Relaxed surfaces of HfZr2Rh3 (P-3m1)

Miller indices refer to the conventional cell with roughly a = 4.6 Å, c = 5.6 Å. A slab's termination, or an adsorbate's site, needn't be the most stable one. Unless it was free, the lattice is the bulk crystal's, which may come from another functional.

A (10-12) slab (5 Hf, 15 Rh and 10 Zr atoms), relaxed in PBEsol with the first 6 atoms held:
30
Lattice="4.5893 0 0 0 9.7409 0 0 0 24.2747" pbc="T T F"
Hf 2.295 0.011 12.137
Rh 0 1.604 12.095
Zr 2.295 3.26 12.14
Rh 0 4.882 12.137
Zr 2.295 6.503 12.134
Rh 0 8.159 12.18
Zr 2.295 3.255 7.49
Zr 2.295 9.738 7.486
Hf 2.295 6.495 7.561
Rh 0 1.629 7.766
Rh 0 4.891 7.765
Rh 0 8.097 7.767
Zr 0 0.006 9.837
Rh 2.295 1.638 9.801
Hf 0 3.25 9.839
Rh 2.295 4.827 9.757
Rh 2.295 8.154 9.795
Zr 0 6.491 9.861
Zr 0 0.017 14.437
Zr 0 3.272 14.414
Hf 0 6.514 14.435
Rh 2.295 1.609 14.48
Rh 2.295 4.936 14.518
Rh 2.295 8.126 14.474
Rh 0 1.666 16.508
Rh 0 4.872 16.51
Rh 0 8.135 16.509
Hf 2.295 3.269 16.714
Zr 2.295 0.025 16.788
Zr 2.295 6.509 16.785

A (11-20) slab (5 Hf, 15 Rh and 10 Zr atoms), relaxed in PBEsol with the first 6 atoms held:
30
Lattice="5.6304 0 0 0 7.9488 0 0 0 24.1785" pbc="T T F"
Hf 0 0 12.089
Rh 2.815 0 12.089
Rh 0.886 2.65 12.089
Zr 3.75 2.65 12.089
Zr 1.881 5.299 12.089
Rh 4.744 5.299 12.089
Zr 3.768 2.65 7.448
Zr 1.863 5.299 7.448
Hf 0 0 7.51
Rh 2.815 0 7.73
Rh 0.933 2.635 7.718
Rh 4.697 5.314 7.718
Rh 2.815 3.974 9.71
Zr 1.881 1.334 9.804
Rh 4.715 1.322 9.756
Hf 0 3.974 9.792
Rh 0.915 6.627 9.756
Zr 3.749 6.615 9.804
Zr 1.881 1.334 14.374
Rh 4.715 1.322 14.422
Hf 0 3.974 14.387
Rh 0.915 6.627 14.422
Zr 3.749 6.615 14.374
Rh 2.815 3.974 14.469
Rh 2.815 0 16.449
Rh 0.933 2.635 16.461
Rh 4.697 5.314 16.461
Hf 0 0 16.669
Zr 3.768 2.65 16.731
Zr 1.863 5.299 16.731

A (10-10) slab (4 Hf, 12 Rh and 8 Zr atoms), relaxed in PBEsol with the first 8 atoms held:
24
Lattice="4.5893 0 0 0 5.6304 0 0 0 29.5728" pbc="T T F"
Hf 0 0 12.799
Rh 0 2.815 12.799
Zr 2.295 1.881 14.124
Rh 2.295 4.744 14.124
Rh 0 0.886 15.449
Zr 0 3.75 15.449
Hf 2.295 0 16.774
Rh 2.295 2.815 16.774
Zr 0 3.67 7.575
Rh 0 0.862 7.764
Hf 2.295 0.047 8.709
Rh 2.295 2.95 8.879
Zr 0 1.79 10.142
Rh 0 4.568 10.126
Rh 2.295 0.797 11.383
Zr 2.295 3.709 11.477
Zr 0 1.921 18.096
Rh 0 4.833 18.19
Rh 2.295 1.062 19.447
Zr 2.295 3.841 19.43
Rh 0 2.68 20.694
Hf 0 5.583 20.863
Rh 2.295 4.768 21.809
Zr 2.295 1.961 21.998

A (10-13) slab (14 Hf, 42 Rh and 28 Zr atoms), relaxed in PBEsol with the first 32 atoms held:
84
Lattice="9.1785 0 0 2.2946 13.1858 0 0 0 26.8797" pbc="T T F"
Zr 4.589 8.797 11.453
Zr 9.179 8.797 11.453
Rh 2.295 10.42 11.787
Rh 6.884 10.42 11.787
Hf 4.589 11.996 12.022
Hf 9.179 11.996 12.022
Rh 4.589 0.387 12.258
Rh 9.179 0.387 12.258
Zr 2.295 2.009 12.591
Zr 6.884 2.009 12.591
Rh 4.589 3.606 12.871
Rh 9.179 3.606 12.871
Zr 2.295 5.203 13.15
Zr 6.884 5.203 13.15
Rh 4.589 6.826 13.484
Rh 9.179 6.826 13.484
Hf 2.295 8.402 13.719
Hf 6.884 8.402 13.719
Rh 4.589 9.979 13.955
Rh 9.179 9.979 13.955
Zr 2.295 11.601 14.288
Zr 6.884 11.601 14.288
Rh 2.295 0.013 14.568
Rh 6.884 0.013 14.568
Zr 4.589 1.61 14.847
Zr 9.179 1.61 14.847
Rh 2.295 3.232 15.181
Rh 6.884 3.232 15.181
Hf 4.589 4.808 15.416
Hf 9.179 4.808 15.416
Rh 2.295 6.385 15.652
Rh 6.884 6.385 15.652
Zr 4.594 12.853 7.712
Zr 2.296 2.914 8.034
Rh 4.38 1.298 8.069
Rh 9.394 1.294 8.073
Zr 6.887 2.71 8.056
Rh 4.648 4.412 8.562
Rh 9.121 4.413 8.564
Hf 2.295 6.043 8.628
Hf 6.884 5.979 8.607
Rh 4.589 7.574 9.108
Rh 9.184 7.551 9.11
Zr 2.319 9.206 9.133
Zr 6.865 9.184 9.134
Rh 4.594 10.88 9.583
Rh 9.176 10.674 9.696
Zr 7.055 12.392 9.66
Zr 11.307 12.396 9.668
Rh 2.302 0.676 10.12
Rh 6.882 0.987 10.136
Hf 4.544 2.416 10.349
Hf 9.226 2.419 10.35
Rh 6.885 4.011 10.526
Rh 2.296 4.077 10.487
Zr 4.59 5.605 10.898
Zr 9.178 5.609 10.895
Rh 6.879 7.212 11.101
Rh 2.302 7.273 11.144
Zr 4.571 7.99 15.983
Zr 9.196 7.99 15.985
Rh 2.291 9.601 16.345
Rh 6.886 9.404 16.37
Zr 4.663 11.201 16.514
Zr 9.102 11.198 16.516
Rh 2.295 12.68 16.759
Rh 6.88 13.04 16.776
Hf 2.158 1.22 17.188
Hf 7.018 1.213 17.186
Rh 9.18 2.888 17.191
Rh 4.587 2.767 17.315
Zr 2.304 4.409 17.726
Zr 6.87 4.388 17.719
Rh 4.584 6.004 17.736
Rh 9.179 6.031 17.736
Zr 2.293 7.626 18.316
Zr 6.885 7.552 18.316
Rh 4.523 9.214 18.317
Rh 9.243 9.214 18.318
Hf 6.88 10.703 18.758
Hf 2.295 10.891 18.756
Rh 4.761 12.297 18.786
Rh 9 12.298 18.787
Zr 4.584 0.754 19.17
